Relaxed structures: Fm-3m NaF(100) on Immm Na2PtO2(010)

3 cells of NaF(100) on 1 of Na2PtO2(010), with [011] along [100]; the film is strained by −2.4% and −3.0% in the plane and +1.1% along its normal. The learned potential PET-MAD placed the film on the substrate, for up to three pairs of terminations. DFT then relaxed up to 6 Å on each side of the interface, with the rest of the substrate held and the rest of the film rigid, and the same atoms of each slab alone.

The interface (24 F, 40 Na, 16 O and 8 Pt atoms), relaxed in r2SCAN+rVV10:
88
Lattice="3.1359 0 0 0 9.351 0 0 0 48" pbc="T T F"
Na 1.568 1.813 6.725
O 0 3.378 6.711
Pt 1.566 4.676 6.747
O 3.135 5.975 6.705
Na 1.57 7.54 6.729
O 1.565 1.315 8.95
Pt 3.134 9.349 8.907
Na 3.132 3.062 8.984
Na 0.001 6.29 8.984
O 1.566 8.034 8.95
Na 1.568 1.646 11.239
O 0 3.351 11.239
Pt 1.568 4.676 11.239
O 0 6 11.239
Na 1.568 7.705 11.239
Pt 0 0 13.508
O 1.568 1.325 13.508
Na 0 3.03 13.508
Na 0 6.321 13.508
O 1.568 8.026 13.508
Na 1.568 1.646 15.778
O 0 3.351 15.778
Pt 1.568 4.676 15.778
O 0 6 15.778
Na 1.568 7.705 15.778
Pt 0.009 0.004 18.022
O 1.577 1.324 18.035
O 1.577 8.036 18.032
Na 0.009 3.031 18.053
Na 0.009 6.329 18.056
Na 1.585 1.613 20.305
O 0.018 3.375 20.342
Na 1.586 7.764 20.304
Pt 1.585 4.689 20.384
O 0.018 6.002 20.351
Pt 0.024 0.02 22.469
O 1.592 1.338 22.56
Na 0.024 2.924 22.578
Na 0.024 6.468 22.584
O 1.592 8.053 22.557
F 0.029 3.201 24.849
F 0.029 6.21 24.858
Na 1.597 1.493 24.962
Na 1.597 7.919 24.962
Na 1.597 4.705 25.175
F 0.029 0.031 25.385
Na 0.03 3.125 27.424
F 1.598 4.71 27.38
Na 0.03 6.295 27.42
Na 0.03 0.035 27.509
F 1.598 1.63 27.465
F 1.598 7.791 27.467
F 0.03 3.166 29.749
F 0.03 6.262 29.749
F 0.03 0.039 29.788
Na 1.598 1.602 29.765
Na 1.598 4.714 29.752
Na 1.598 7.825 29.765
Na 0.029 0.042 32.075
F 1.597 1.6 32.075
Na 0.029 3.159 32.075
F 1.597 4.717 32.075
Na 0.029 6.276 32.075
F 1.597 7.834 32.075
F 0.029 0.042 34.374
Na 1.597 1.6 34.374
F 0.029 3.159 34.374
Na 1.597 4.717 34.374
F 0.029 6.276 34.374
Na 1.597 7.834 34.374
Na 0.029 0.042 36.672
F 1.597 1.6 36.672
Na 0.029 3.159 36.672
F 1.597 4.717 36.672
Na 0.029 6.276 36.672
F 1.597 7.834 36.672
F 0.036 0.046 38.98
Na 1.603 1.604 38.988
F 0.036 3.163 38.98
Na 1.603 4.721 38.988
F 0.036 6.28 38.98
Na 1.603 7.838 38.988
Na 0.03 0.039 41.281
F 1.599 1.599 41.323
Na 0.03 3.156 41.281
F 1.599 4.716 41.323
Na 0.03 6.273 41.281
F 1.599 7.833 41.323

The slab of Immm Na2PtO2(010) alone (16 Na, 16 O and 8 Pt atoms), relaxed in r2SCAN+rVV10:
40
Lattice="3.1359 0 0 0 9.351 0 0 0 30.24" pbc="T T F"
Na 1.568 1.813 7.213
O 0 3.378 7.199
Pt 1.566 4.676 7.235
O 3.135 5.975 7.193
Na 1.57 7.54 7.217
O 1.565 1.315 9.437
O 1.566 8.034 9.438
Pt 3.134 9.349 9.394
Na 3.132 3.062 9.472
Na 0.001 6.29 9.472
Na 1.568 1.646 11.727
O 0 3.351 11.727
Pt 1.568 4.676 11.727
O 0 6 11.727
Na 1.568 7.705 11.727
Pt 0 0 13.996
O 1.568 1.325 13.996
Na 0 3.03 13.996
Na 0 6.321 13.996
O 1.568 8.026 13.996
Na 1.568 1.646 16.266
O 0 3.351 16.266
Pt 1.568 4.676 16.266
O 0 6 16.266
Na 1.568 7.705 16.266
Pt 0.005 0.002 18.508
O 1.573 1.321 18.521
Na 0.005 3.026 18.545
Na 0.004 6.329 18.548
O 1.573 8.034 18.52
Na 1.58 1.589 20.799
O 0.01 3.369 20.833
O 0.01 5.998 20.841
Na 1.579 7.777 20.8
Pt 1.578 4.683 20.879
Pt 0.012 0.012 23.016
O 1.58 1.327 23.046
Na 0.012 2.849 23.048
O 1.58 8.047 23.047
Na 0.012 6.526 23.054

The strained slab of Fm-3m NaF(100) alone (24 F and 24 Na atoms), relaxed in r2SCAN+rVV10:
48
Lattice="3.1359 0 0 0 9.351 0 0 0 30.24" pbc="T T F"
F 0.046 0.045 7.029
Na 1.614 1.602 7.045
F 0.046 3.161 7.029
Na 1.614 4.72 7.045
F 0.046 6.279 7.029
Na 1.613 7.838 7.046
Na 0.045 6.28 9.348
Na 0.044 0.046 9.351
F 1.613 1.604 9.355
Na 0.045 3.163 9.351
F 1.613 4.721 9.355
F 1.613 7.839 9.354
F 0.044 0.043 11.667
Na 1.612 1.601 11.666
F 0.044 3.16 11.667
Na 1.611 4.718 11.667
F 0.044 6.277 11.667
Na 1.612 7.835 11.667
Na 0.044 0.043 13.979
F 1.611 1.601 13.979
Na 0.044 3.16 13.979
F 1.611 4.718 13.979
Na 0.044 6.277 13.979
F 1.611 7.835 13.979
F 0.044 0.043 16.278
Na 1.611 1.601 16.278
F 0.044 3.16 16.278
Na 1.611 4.718 16.278
F 0.044 6.277 16.278
Na 1.611 7.835 16.278
Na 0.044 0.043 18.576
F 1.611 1.601 18.576
Na 0.044 3.16 18.576
F 1.611 4.718 18.576
Na 0.044 6.277 18.576
F 1.611 7.835 18.576
F 0.051 0.047 20.884
Na 1.617 1.604 20.892
F 0.051 3.164 20.884
Na 1.617 4.721 20.892
F 0.051 6.281 20.884
Na 1.617 7.838 20.892
Na 0.044 0.04 23.184
F 1.614 1.599 23.227
Na 0.044 3.157 23.184
F 1.614 4.716 23.227
Na 0.044 6.274 23.184
F 1.614 7.833 23.227
